Relaxed surfaces of Ir4SiTe7 (R3)

Miller indices refer to the conventional cell with roughly a = 9.0 Å, c = 11.1 Å. A slab's termination, or an adsorbate's site, needn't be the most stable one. Unless it was free, the lattice is the bulk crystal's, which may come from another functional.

A (10-11) slab (8 Ir, 2 Si and 14 Te atoms), relaxed in RPBE with the first 12 atoms held:
24
Lattice="6.4764 0 0 -0.0549 6.4762 0 0 0 25.7111" pbc="T T F"
Te 2.134 4.122 5.943
Te 5.165 5.618 5.867
Ir 3.05 0.229 6.923
Ir 6.046 3.377 6.93
Te 0.554 0.973 7.41
Si 3.784 2.539 7.503
Te 0.707 4.173 9.087
Te 3.92 5.76 9.086
Ir 3.146 3.315 9.808
Ir 6.375 0.101 9.974
Te 2.31 0.981 10.825
Te 5.473 2.493 10.799
Te 5.472 5.744 12.406
Te 2.325 4.115 12.459
Ir 3.174 0.246 13.248
Ir 6.197 3.295 13.254
Te 0.725 0.967 14.031
Si 3.945 2.499 13.952
Te 0.565 4.089 15.725
Te 3.837 5.698 15.661
Ir 3.081 3.164 16.107
Ir 6.317 0.083 16.309
Te 2.144 0.932 17.336
Te 5.28 2.3 17.282

A (10-11) slab with H added as an adsorbate (1 H, 8 Ir, 2 Si and 14 Te atoms), relaxed in RPBE with the first 12 atoms held:
25
Lattice="6.4764 0 0 -0.0549 6.4762 0 0 0 25.7111" pbc="T T F"
Te 2.134 4.122 5.943
Te 5.165 5.618 5.867
Ir 3.05 0.229 6.923
Ir 6.046 3.377 6.93
Te 0.554 0.973 7.41
Si 3.784 2.539 7.503
Te 0.707 4.173 9.087
Te 3.92 5.76 9.086
Ir 3.146 3.315 9.808
Ir 6.375 0.101 9.974
Te 2.31 0.981 10.825
Te 5.473 2.493 10.799
Te 5.46 5.74 12.411
Te 2.325 4.119 12.457
Ir 3.168 0.246 13.27
Ir 6.2 3.299 13.256
Te 0.71 0.96 14.02
Si 3.946 2.51 13.954
Te 0.608 4.068 15.692
Te 3.839 5.702 15.67
Ir 3.113 3.16 16.118
Ir 6.342 0.052 16.399
Te 5.341 2.369 17.266
Te 2.178 0.975 17.409
H 5.928 5.962 17.862

A (10-11) slab with H added as an adsorbate (1 H, 8 Ir, 2 Si and 14 Te atoms), relaxed in RPBE with the first 12 atoms held:
25
Lattice="6.4764 0 0 -0.0549 6.4762 0 0 0 25.7111" pbc="T T F"
Te 2.15 0.933 5.851
Te 5.297 2.3 5.915
Ir 6.327 0.077 6.891
Ir 3.089 3.167 7.076
Te 0.576 4.082 7.494
Te 3.847 5.699 7.543
Te 0.75 0.955 9.16
Si 3.948 2.507 9.201
Ir 3.188 0.24 9.961
Ir 6.208 3.274 9.974
Te 2.346 4.095 10.776
Te 5.46 5.706 10.825
Te 2.329 0.933 12.412
Te 5.501 2.48 12.429
Ir 6.394 0.055 13.263
Ir 3.14 3.299 13.368
Te 0.692 4.113 14.096
Te 3.933 5.727 14.096
Si 3.808 2.49 15.717
Te 0.591 0.885 15.816
Ir 3.088 0.146 16.28
Ir 6.068 3.269 16.379
Te 2.192 4.02 17.313
Te 5.233 5.601 17.327
H 5.602 2.717 17.81

A (10-11) slab with O added as an adsorbate (8 Ir, 1 O, 2 Si and 14 Te atoms), relaxed in RPBE with the first 12 atoms held:
25
Lattice="6.4764 0 0 -0.0549 6.4762 0 0 0 25.7111" pbc="T T F"
Te 2.15 0.933 5.851
Te 5.297 2.3 5.915
Ir 6.327 0.077 6.891
Ir 3.089 3.167 7.076
Te 0.576 4.082 7.494
Te 3.847 5.699 7.543
Te 0.75 0.955 9.16
Si 3.948 2.507 9.201
Ir 3.188 0.24 9.961
Ir 6.208 3.274 9.974
Te 2.346 4.095 10.776
Te 5.46 5.706 10.825
Te 2.317 0.94 12.406
Te 5.494 2.478 12.411
Ir 6.379 0.061 13.264
Ir 3.14 3.304 13.407
Te 0.705 4.121 14.096
Te 3.917 5.73 14.1
Si 3.872 2.448 15.682
Te 0.559 0.954 15.771
Ir 3.045 0.122 16.265
Ir 6.093 3.371 16.269
O 3.05 2.882 17.116
Te 5.158 5.595 17.366
Te 1.836 4.428 17.581

A (10-11) slab with O added as an adsorbate (8 Ir, 1 O, 2 Si and 14 Te atoms), relaxed in RPBE with the first 12 atoms held:
25
Lattice="6.4764 0 0 -0.0549 6.4762 0 0 0 25.7111" pbc="T T F"
Te 2.15 0.933 5.851
Te 5.297 2.3 5.915
Ir 6.327 0.077 6.891
Ir 3.089 3.167 7.076
Te 0.576 4.082 7.494
Te 3.847 5.699 7.543
Te 0.75 0.955 9.16
Si 3.948 2.507 9.201
Ir 3.188 0.24 9.961
Ir 6.208 3.274 9.974
Te 2.346 4.095 10.776
Te 5.46 5.706 10.825
Te 2.333 0.937 12.393
Te 5.495 2.49 12.43
Ir 6.399 0.097 13.241
Ir 3.136 3.292 13.393
Te 0.747 4.207 14.09
Te 3.945 5.716 14.1
Te 0.578 0.976 15.745
Si 3.396 2.404 15.703
Ir 2.963 0.085 16.265
Ir 6.282 3.565 16.346
O 4.647 2.559 16.78
Te 2.093 4.187 17.377
Te 5.233 5.806 17.37
